Relaxed surfaces of CsZr18Si18Te18 (I4/mmm)

Miller indices refer to the conventional cell with roughly a = 11.1 Å, c = 24.4 Å. A slab's termination, or an adsorbate's site, needn't be the most stable one. Unless it was free, the lattice is the bulk crystal's, which may come from another functional.

A (111) slab (3 Cs, 54 Si, 54 Te and 54 Zr atoms), relaxed in r2SCAN+rVV10 with the first 64 atoms held:
165
Lattice="15.5862 0 0 -7.7931 26.0632 0 0 0 27.3493" pbc="T T F"
Te 2.597 8.521 11.723
Te 7.793 8.491 11.72
Te 12.989 8.521 11.723
Si -1.299 4.768 11.908
Si 1.299 4.768 11.908
Si 3.897 4.768 11.908
Si 6.494 4.768 11.908
Si 9.092 4.768 11.908
Si 11.69 4.768 11.908
Te 2.597 1.015 12.094
Te 7.793 1.045 12.097
Te 12.989 1.015 12.094
Zr 0 2.342 12.518
Zr 5.19 2.354 12.507
Zr 10.397 2.354 12.507
Zr -5.203 19.835 12.546
Zr 0 19.793 12.533
Zr 5.203 19.835 12.546
Te -2.604 21.136 12.954
Te 2.604 21.136 12.954
Te 7.793 21.168 12.964
Si -3.897 17.411 13.148
Si -1.3 17.404 13.147
Si 1.3 17.404 13.147
Si 3.897 17.411 13.148
Si 6.493 17.418 13.151
Si 9.093 17.418 13.151
Te -2.597 13.658 13.332
Te 2.597 13.658 13.332
Te 7.793 13.685 13.348
Zr 0 14.99 13.742
Zr 2.604 6.409 13.777
Zr 7.793 6.412 13.793
Zr 12.983 6.409 13.777
Zr 5.19 14.994 13.757
Zr 10.397 14.994 13.757
Cs 0 23.733 13.767
Te 0 7.718 14.187
Te 5.196 7.744 14.203
Te 10.39 7.744 14.203
Si 1.3 3.985 14.384
Si 3.897 3.991 14.387
Si 6.493 3.999 14.388
Si 9.093 3.999 14.388
Si 11.69 3.991 14.387
Si 14.286 3.985 14.384
Te 0 0.235 14.571
Te 5.189 0.267 14.581
Te 10.397 0.267 14.581
Zr 2.59 1.568 14.989
Zr 7.793 1.609 15.002
Zr 12.997 1.568 14.989
Zr -2.604 19.049 15.028
Zr 2.604 19.049 15.028
Zr 7.793 19.06 15.017
Te -5.196 20.388 15.441
Te 0 20.357 15.438
Te 5.196 20.388 15.441
Si -3.897 16.635 15.627
Si -1.299 16.635 15.627
Si 1.299 16.635 15.627
Si 3.897 16.635 15.627
Si 6.494 16.635 15.627
Si 9.092 16.635 15.627
Te -2.679 16.271 7.964
Te 2.679 16.271 7.964
Te 7.793 15.179 8.232
Si 6.559 18.776 8.362
Si 9.028 18.776 8.362
Si -1.34 18.907 8.407
Si 1.34 18.907 8.407
Te 0 8.676 8.473
Te 5.218 8.731 8.492
Te 10.368 8.731 8.492
Si -4.117 18.995 8.486
Si 4.117 18.995 8.486
Zr 5.332 16.524 8.917
Zr 10.254 16.524 8.917
Zr 0 16.674 8.898
Zr 7.793 7.693 9.028
Zr 2.6 7.756 9.049
Zr 12.986 7.756 9.049
Te 0 1.971 9.518
Te 5.195 1.966 9.514
Te 10.391 1.966 9.514
Si -1.29 5.442 9.542
Si 1.29 5.442 9.542
Si 3.897 5.442 9.542
Si 6.474 5.425 9.546
Si 9.112 5.425 9.546
Si 11.689 5.442 9.542
Cs 7.793 11.727 9.709
Zr 2.596 3.097 10.101
Zr 7.793 3.099 10.091
Zr 12.99 3.097 10.101
Zr -2.645 20.489 10.099
Zr 2.645 20.489 10.099
Zr 7.793 20.517 10.083
Te 0 21.656 10.106
Te -5.199 21.794 10.204
Te 5.199 21.794 10.204
Te 0 14.413 10.702
Si 6.522 18.147 10.744
Si 9.064 18.147 10.744
Te 5.145 14.376 10.838
Te 10.441 14.376 10.838
Si -3.929 18.136 10.767
Si 3.929 18.136 10.767
Si -1.326 18.16 10.759
Si 1.326 18.16 10.759
Zr -2.587 15.765 11.249
Zr 2.587 15.765 11.249
Zr 0 7.155 11.274
Zr 5.19 7.15 11.283
Zr 10.396 7.15 11.283
Zr 7.793 15.725 11.281
Te 0 12.744 15.832
Te 5.193 12.733 15.807
Te 10.394 12.733 15.807
Zr 0 5.632 16.23
Zr 5.201 5.655 16.247
Zr 10.386 5.655 16.247
Zr -2.601 14.218 16.227
Zr 2.601 14.218 16.227
Zr 7.793 14.213 16.24
Si 1.308 3.25 16.783
Si 3.887 3.258 16.777
Si 6.499 3.265 16.786
Si 9.087 3.265 16.786
Si 11.7 3.258 16.777
Si 14.278 3.25 16.783
Te 2.605 7.019 16.756
Te 7.793 7.03 16.778
Te 12.981 7.019 16.756
Zr 0 0.955 17.28
Zr 5.198 0.975 17.3
Zr 10.389 0.975 17.3
Zr -5.198 18.294 17.432
Zr 0 18.293 17.436
Zr 5.198 18.294 17.432
Te 0 25.92 17.668
Te -5.189 26 17.751
Te 5.189 26 17.751
Si -3.887 15.932 17.975
Si -1.335 15.949 17.972
Si 1.335 15.949 17.972
Si 3.887 15.932 17.975
Si 6.511 15.931 17.98
Si 9.075 15.931 17.98
Te -2.597 19.405 18.034
Te 2.597 19.405 18.034
Te 7.793 19.402 18.031
Cs 0 9.494 18.257
Zr 5.194 13.612 18.449
Zr 10.392 13.612 18.449
Zr 2.595 4.842 18.513
Zr 12.991 4.842 18.513
Zr 7.793 4.854 18.521
Zr 0 13.683 18.475
Te -2.574 12.675 19.073
Te 2.574 12.675 19.073
Te 7.793 12.723 19.071
Te 5.186 5.345 19.509
Te 10.4 5.345 19.509
Te 0 5.503 19.491

A (110) slab (2 Cs, 36 Si, 36 Te and 36 Zr atoms), relaxed in r2SCAN+rVV10 with the first 37 atoms held:
110
Lattice="14.6756 0 0 -6.3989 13.2071 0 0 0 30.6676" pbc="T T F"
Te 3.66 0.771 13.386
Zr 6.224 2.224 13.38
Zr 11.214 2.169 13.393
Te -0.902 3.63 13.386
Te 6.445 5.158 13.379
Zr -0.712 6.571 13.38
Zr 8.989 6.636 13.38
Te 1.832 8.049 13.379
Te 9.178 9.577 13.386
Zr -2.937 11.038 13.393
Zr 2.053 10.983 13.38
Te 4.617 12.436 13.386
Si 7.338 0 14.684
Si 8.722 2.196 14.683
Si 10.103 4.4 14.683
Si -3.199 6.604 14.684
Si -1.827 8.807 14.683
Si -0.446 11.011 14.683
Zr 4.837 0.025 15.983
Te 12.398 1.427 15.983
Te 5.062 2.952 15.983
Zr -2.086 4.364 15.983
Zr 7.637 4.411 15.983
Te 0.449 5.843 15.983
Cs 4.138 6.604 15.983
Te 7.827 7.365 15.983
Zr 0.64 8.796 15.983
Zr 10.363 8.843 15.983
Te 3.215 10.255 15.983
Te -4.121 11.78 15.983
Zr 3.44 13.182 15.983
Si 7.338 0 17.282
Si 8.722 2.196 17.283
Si 10.103 4.4 17.283
Si -3.199 6.604 17.282
Si -1.827 8.807 17.283
Si -0.446 11.011 17.283
Te 4.191 0.409 7.625
Te -1.459 3.95 7.625
Te 7.041 4.784 7.616
Te 1.235 8.423 7.616
Te 9.736 9.257 7.625
Te 4.086 12.798 7.625
Cs 0 0 7.852
Zr 6.306 2.173 8.416
Zr 11.074 2.257 8.407
Zr -0.794 6.622 8.416
Zr 9.07 6.585 8.416
Zr -2.797 10.95 8.407
Zr 1.971 11.034 8.416
Si 7.338 0 9.602
Si 8.702 2.201 9.618
Si 10.091 4.416 9.618
Si -3.199 6.604 9.602
Si -1.814 8.791 9.618
Si -0.426 11.006 9.618
Te 12.448 1.396 10.711
Te 4.967 3.019 10.716
Te 0.551 5.786 10.716
Te 7.726 7.421 10.716
Te 3.31 10.188 10.716
Te -4.172 11.811 10.711
Zr 4.842 0.034 10.815
Zr -2.08 4.372 10.815
Zr 7.595 4.437 10.806
Zr 0.682 8.77 10.806
Zr 10.357 8.835 10.815
Zr 3.435 13.173 10.815
Si 7.338 0 12.12
Si 8.719 2.201 12.124
Si 10.097 4.401 12.124
Si -3.199 6.604 12.12
Si -1.821 8.806 12.124
Si -0.442 11.006 12.124
Te 3.592 0.753 18.648
Zr 6.176 2.242 18.605
Zr 11.199 2.179 18.612
Te -0.889 3.561 18.648
Te 6.407 5.182 18.584
Zr -0.676 6.536 18.605
Zr 8.952 6.671 18.605
Te 1.87 8.025 18.584
Te 9.165 9.646 18.648
Zr -2.922 11.028 18.612
Zr 2.1 10.965 18.605
Te 4.684 12.454 18.648
Si 7.338 0 19.796
Si 8.692 2.206 19.784
Si 10.081 4.423 19.784
Si -3.199 6.604 19.796
Si -1.804 8.784 19.784
Si -0.415 11.001 19.784
Zr 4.971 0.043 21.105
Zr 7.645 4.406 21.103
Zr -2.129 4.492 21.105
Zr 10.406 8.715 21.105
Zr 0.631 8.801 21.103
Zr 3.306 13.164 21.105
Te 5.218 2.895 21.394
Te 0.331 5.958 21.394
Te 7.946 7.249 21.394
Te 3.059 10.312 21.394
Te 11.538 1.966 22.016
Te -3.261 11.241 22.016
Si 8.592 2.204 22.236
Si 10.04 4.514 22.236
Si -1.763 8.693 22.236
Si -0.315 11.003 22.236
Si 7.338 0 22.286
Si -3.199 6.604 22.286
